Relaxed surfaces of Si2Ho4As3 (P-3m1)

Miller indices refer to the conventional cell with roughly a = 4.1 Å, c = 13.9 Å. A slab's termination, or an adsorbate's site, needn't be the most stable one. Unless it was free, the lattice is the bulk crystal's, which may come from another functional.

A (01-13) slab (12 As, 16 Ho and 8 Si atoms), relaxed in r2SCAN:
36
Lattice="4.0424 0 0 -2.0212 17.6027 0 0 0 24.4815" pbc="T T F"
Si 2.021 11.852 7.66
As 2.021 7.696 7.835
As 2.021 3.584 7.886
Ho 0 5.625 8.042
Ho 0 9.692 8.024
As 0 17.093 8.011
Ho 0 1.536 8.127
Si 0 12.94 8.249
Ho 2.021 15.13 8.354
Si 0 13.953 10.49
Ho 2.021 11.813 10.734
Ho 2.021 3.612 10.821
As 0 5.672 10.83
Ho 2.021 7.725 10.776
As 0 9.769 10.794
As 0 1.576 10.903
Ho 0 17.126 10.972
Si 2.021 14.922 11.201
Si 2.021 16.106 13.281
Ho 0 13.902 13.509
As 2.021 11.849 13.578
Ho 0 1.612 13.748
As 2.021 3.656 13.688
Ho 0 5.7 13.705
As 2.021 7.753 13.651
Ho 0 9.813 13.661
Si 0 17.075 13.991
Ho 2.021 15.898 16.127
Si 2.021 0.485 16.232
Ho 2.021 7.8 16.439
Ho 2.021 11.889 16.354
Ho 2.021 3.733 16.457
As 0 13.934 16.471
As 0 5.729 16.647
As 0 9.841 16.595
Si 0 1.573 16.821

A (01-13) slab with As3Ho4 beyond the crystal's formula (24 As, 32 Ho and 14 Si atoms), relaxed in r2SCAN:
70
Lattice="8.0849 0 0 -2.0212 17.6027 0 0 0 24.4815" pbc="T T F"
Si 2.021 11.907 7.732
As 6.064 7.807 7.8
As 2.02 3.59 7.877
As 6.065 3.583 7.876
As 2.021 7.675 7.856
Ho -0.012 5.605 8.047
Ho 4.054 5.603 8.036
As 0.002 17.066 8.01
As 4.04 17.068 8.009
Ho 0.002 1.502 8.149
Ho 4.04 1.5 8.132
Ho 0.116 9.682 8.068
Ho 3.926 9.681 8.07
Si -0.054 12.791 8.367
Si 4.096 12.788 8.367
Ho 2.022 15.043 8.371
Ho 6.063 15.114 8.379
Si 0.013 13.957 10.464
Si 4.029 13.958 10.463
Ho 2.021 11.835 10.74
Ho 6.063 11.824 10.707
Ho 2.025 3.598 10.815
Ho 6.06 3.597 10.817
As -0.004 5.666 10.828
As 4.047 5.667 10.815
Ho 2.018 7.712 10.807
Ho 6.067 7.732 10.771
As -0.003 9.76 10.81
As 4.045 9.757 10.813
As 0.001 1.574 10.925
As 4.042 1.564 10.895
Ho -0.009 17.112 10.975
Ho 4.052 17.112 10.974
Si 2.021 14.912 11.228
Si 6.064 14.892 11.221
Si 2.021 16.116 13.253
Si 6.064 16.136 13.26
Ho -0.009 13.916 13.508
Ho 4.052 13.916 13.507
As 2.022 11.861 13.586
As 6.063 11.851 13.556
Ho 4.042 1.59 13.742
As 2.018 3.668 13.669
As 6.067 3.665 13.671
Ho -0.003 5.693 13.711
Ho 4.046 5.713 13.675
As 2.017 7.758 13.666
As 6.068 7.759 13.654
Ho 0.004 9.828 13.664
Ho 4.039 9.827 13.666
Ho 0 1.601 13.775
Si 0.013 17.07 14.019
Si 4.03 17.071 14.018
Si 1.967 0.637 16.114
Si 6.118 0.635 16.115
Ho 6.064 15.914 16.103
Ho 2.021 15.985 16.111
Ho 2.024 11.925 16.349
Ho 6.061 11.923 16.333
Ho 2.138 3.744 16.411
Ho 5.948 3.744 16.413
Ho 2.009 7.822 16.445
Ho 6.076 7.82 16.435
As 0.002 13.96 16.472
As 4.04 13.962 16.472
As 4.043 5.75 16.625
As -0.001 9.842 16.605
As 4.044 9.836 16.605
Si 4.043 1.518 16.749
As 0 5.618 16.681

A (01-13) slab with As3Ho4 beyond the crystal's formula (24 As, 32 Ho and 14 Si atoms), relaxed in r2SCAN:
70
Lattice="4.0424 0 0 0 35.2054 0 0 0 24.4815" pbc="T T F"
Si 2.021 11.849 7.633
As 2.021 7.671 7.83
As 0 21.265 7.827
As 0 25.453 7.827
As 2.021 3.536 7.908
Ho 0 9.677 8.009
As 0 17.134 7.961
Ho 2.021 23.261 8.024
Ho 0 5.59 8.052
Ho 2.021 19.154 8.093
As 2.021 34.621 8.059
Ho 0 1.478 8.164
Si 0 12.952 8.23
Ho 2.021 27.333 8.166
Ho 2.021 15.155 8.324
Ho 0 32.625 8.418
Si 2.021 30.336 8.497
Si 0 13.968 10.459
Si 2.021 31.523 10.511
Ho 2.021 11.817 10.699
Ho 2.021 3.592 10.841
As 0 5.661 10.837
Ho 2.021 7.718 10.77
As 0 9.77 10.774
Ho 0 21.22 10.77
As 2.021 23.291 10.794
Ho 0 25.336 10.822
Ho 0 29.444 10.775
As 0 1.557 10.939
Ho 0 17.148 10.949
As 2.021 19.203 10.858
As 2.021 27.352 10.875
Ho 2.021 34.701 10.999
Si 2.021 14.948 11.175
Si 0 32.508 11.275
Si 2.021 16.123 13.206
Si 0 33.683 13.306
As 2.021 11.868 13.543
Ho 0 13.93 13.482
Ho 2.021 31.482 13.533
As 2.021 7.765 13.644
Ho 0 9.833 13.641
As 0 21.278 13.606
As 0 29.428 13.624
As 2.021 3.655 13.707
Ho 0 5.707 13.711
Ho 2.021 19.187 13.706
Ho 2.021 23.294 13.66
As 0 25.339 13.688
Ho 2.021 27.41 13.712
Ho 0 1.608 13.782
Si 0 17.107 13.97
Si 2.021 34.663 14.022
Si 0 18.295 15.985
Ho 2.021 16.006 16.063
Ho 0 33.476 16.158
Si 2.021 0.473 16.252
Ho 2.021 11.947 16.317
Ho 0 21.298 16.315
Ho 2.021 7.835 16.43
As 0 14.009 16.422
Ho 0 29.477 16.388
Ho 2.021 3.749 16.472
Ho 0 25.369 16.458
As 2.021 31.496 16.52
As 0 9.889 16.574
As 0 5.754 16.652
As 2.021 23.177 16.654
As 2.021 27.365 16.655
Si 0 1.576 16.849

A (01-13) slab with Si2 beyond the crystal's formula (24 As, 32 Ho and 18 Si atoms), relaxed in r2SCAN:
74
Lattice="8.0849 0 0 -2.0212 17.6027 0 0 0 28.6741" pbc="T T F"
Si 0 0.567 8.267
Si 0 2.492 9.716
Si 4.043 2.66 9.763
As 2.021 15.975 9.945
As 6.064 16.126 9.885
As 2.021 11.932 9.966
As 6.064 11.939 9.965
Ho 2.172 0.452 10.128
Ho 5.913 0.453 10.129
As 2.022 7.834 10.099
As 6.063 7.836 10.099
Ho 0.008 13.963 10.122
Ho 4.034 13.963 10.115
Ho 0.001 9.876 10.217
Ho 4.042 9.878 10.208
Si 1.994 3.663 10.372
Si 6.091 3.662 10.373
Ho 0 5.876 10.432
Ho 4.042 5.866 10.453
Si 2.022 4.693 12.585
Si 6.064 4.694 12.585
Ho 0 2.545 12.831
As 2.026 0.518 12.92
As 6.059 0.515 12.921
Ho 4.042 2.569 12.854
Ho 2.022 11.962 12.902
Ho 6.063 11.965 12.898
As -0.009 14.026 12.912
As 4.052 14.031 12.902
Ho 2.019 16.067 12.896
Ho 6.066 16.105 12.876
As 0.001 9.926 12.99
As 4.042 9.925 12.98
Ho 2.021 7.871 13.061
Ho 6.064 7.871 13.06
Si 0 5.666 13.294
Si 4.042 5.673 13.306
Si 0 6.867 15.381
Si 4.042 6.859 15.368
Ho 2.021 4.661 15.614
Ho 6.064 4.662 15.613
As -0.001 2.606 15.684
As 4.043 2.608 15.694
Ho 2.022 0.567 15.776
Ho 6.063 0.571 15.772
Ho 0 9.987 15.843
Ho 4.043 9.963 15.82
As 2.026 12.018 15.753
As 6.059 12.014 15.755
Ho -0.003 14.03 15.798
Ho 4.045 14.068 15.778
As 2.011 16.105 15.772
As 6.073 16.109 15.762
Si 2.021 7.838 16.089
Si 6.063 7.839 16.089
Ho 0 6.657 18.242
Ho 4.042 6.666 18.221
Si 1.993 8.871 18.302
Si 6.091 8.87 18.302
Ho -0.001 2.656 18.457
Ho 4.043 2.654 18.466
Ho 2.172 12.08 18.545
Ho 5.913 12.081 18.546
As 2.022 4.696 18.575
As 6.063 4.698 18.575
Ho 2.029 16.172 18.559
Ho 6.056 16.173 18.552
As 2.021 0.594 18.709
As 6.064 0.601 18.708
As 4.043 14.16 18.729
As 0 14.009 18.789
Si 4.042 9.872 18.912
Si 0 10.041 18.958
Si 0 11.966 20.407

A (01-13) slab with Si4 beyond the crystal's formula (24 As, 32 Ho and 20 Si atoms), relaxed in r2SCAN:
76
Lattice="4.0424 0 0 0 35.2054 0 0 0 30.1004" pbc="T T F"
Si 2.021 12.185 7.522
Si 0 13.021 8.404
Si 0 14.042 10.502
Si 2.021 31.569 10.483
Ho 2.021 11.636 10.616
As 2.021 27.42 10.648
As 0 9.646 10.652
As 2.021 23.326 10.671
As 0 5.595 10.783
As 2.021 19.252 10.769
Ho 0 25.357 10.842
As 0 1.545 10.893
Ho 2.021 7.618 10.888
Ho 0 21.291 10.898
Ho 0 29.404 10.853
Ho 2.021 3.573 11.019
Si 2.021 15.137 11.055
Ho 0 17.303 11.094
Si 0 32.611 11.142
Ho 2.021 34.795 11.237
Si 2.021 16.054 13.253
Si 0 33.636 13.361
As 2.021 11.86 13.478
Ho 0 13.89 13.467
Ho 0 9.799 13.553
Ho 2.021 23.33 13.611
As 0 25.379 13.631
Ho 2.021 27.427 13.593
As 0 29.46 13.624
Ho 2.021 31.5 13.582
Ho 0 5.684 13.72
As 2.021 7.737 13.678
Ho 2.021 19.254 13.733
As 0 21.298 13.674
As 2.021 3.64 13.798
Ho 0 1.588 13.854
Si 0 17.04 13.939
Si 2.021 34.598 14.087
Si 0 18.21 16.013
Si 2.021 0.563 16.161
Ho 2.021 16.015 16.246
As 0 13.963 16.302
As 0 9.866 16.422
Ho 2.021 11.919 16.38
As 2.021 31.51 16.427
Ho 0 33.554 16.367
Ho 2.021 7.804 16.547
Ho 0 21.308 16.518
As 2.021 23.348 16.476
Ho 0 25.381 16.507
As 2.021 27.429 16.469
Ho 0 29.478 16.489
Ho 2.021 3.712 16.633
As 0 5.743 16.623
Si 2.021 19.172 16.74
Si 0 1.548 16.848
Ho 0 18.013 18.864
Ho 2.021 0.3 19.007
Si 0 2.466 19.046
Si 2.021 20.197 18.958
Ho 0 14.029 19.081
Ho 0 9.985 19.212
As 2.021 16.058 19.207
Ho 2.021 23.404 19.247
Ho 2.021 31.517 19.203
As 2.021 12.008 19.317
Ho 2.021 27.451 19.258
As 0 33.556 19.332
As 2.021 7.957 19.449
As 0 29.482 19.43
Ho 0 5.967 19.484
As 0 25.388 19.452
Si 2.021 3.561 19.599
Si 0 21.239 19.617
Si 2.021 4.581 21.696
Si 0 5.417 22.578

A (01-13) slab with Si4 beyond the crystal's formula (24 As, 32 Ho and 20 Si atoms), relaxed in r2SCAN:
76
Lattice="8.0849 0 0 -2.0212 17.6027 0 0 0 30.1004" pbc="T T F"
Si 4.213 12.636 8.705
Si 2.588 14.237 8.679
Si 0.017 13.982 10.357
As 0.027 9.741 10.625
Si 4.119 13.946 10.638
As 0.014 5.66 10.711
As 4.055 5.659 10.703
As 4.05 9.747 10.662
As 0.012 1.585 10.824
As 4.058 1.585 10.82
Ho 6.078 7.699 10.849
Ho 6.121 11.735 10.785
Ho 2.024 11.778 10.777
Ho 6.079 3.628 10.934
Ho 2.034 7.694 10.856
Ho 2.033 3.627 10.951
Si 2.002 15.02 11.055
Si 6.146 15.064 11.121
Ho 0.025 17.229 11.161
Ho 4.065 17.239 11.17
Si 2.026 16.035 13.285
Si 6.06 16.048 13.318
Ho -0.004 13.892 13.516
Ho 0.006 5.704 13.646
Ho 4.05 5.705 13.641
As 2.024 7.758 13.647
As 6.07 7.76 13.641
Ho 0.004 9.812 13.578
Ho 4.046 9.812 13.585
As 2.015 11.856 13.586
As 6.057 11.86 13.588
Ho 4.02 13.893 13.567
As 2.031 3.665 13.734
As 6.073 3.666 13.703
Ho 0.009 1.61 13.785
Ho 4.051 1.615 13.774
Si 0.018 17.019 14.013
Si 4.034 17.018 14.022
Si 2.003 0.584 16.088
Si 6.072 0.584 16.078
Ho 2.012 15.993 16.315
Ho 6.055 15.988 16.326
As -0.01 13.937 16.367
As 4.033 13.937 16.397
Ho 6.086 3.71 16.533
As 0.006 5.747 16.515
As 4.049 5.742 16.512
Ho 2.018 7.791 16.522
Ho 6.06 7.79 16.515
As -0.003 9.844 16.453
As 4.036 9.843 16.459
Ho 2.015 11.899 16.455
Ho 6.056 11.898 16.459
Ho 2.025 3.711 16.584
Si -0.005 1.568 16.815
Si 4.046 1.555 16.782
Ho 1.996 0.374 18.939
Ho 6.041 0.364 18.931
Si 3.96 2.538 18.979
Si 0.019 2.582 19.045
Ho -0.012 13.976 19.15
Ho -0.013 9.908 19.244
Ho 4.027 13.974 19.167
Ho -0.003 5.824 19.324
Ho 3.985 5.867 19.316
Ho 4.028 9.903 19.251
As 2.01 16.018 19.277
As 6.048 16.017 19.28
As 6.056 7.856 19.439
As 2.007 11.942 19.389
As 6.051 11.944 19.397
Si 5.987 3.657 19.463
As 1.994 7.861 19.476
Si 2.004 3.621 19.743
Si 7.518 3.366 21.421
Si 5.893 4.967 21.396
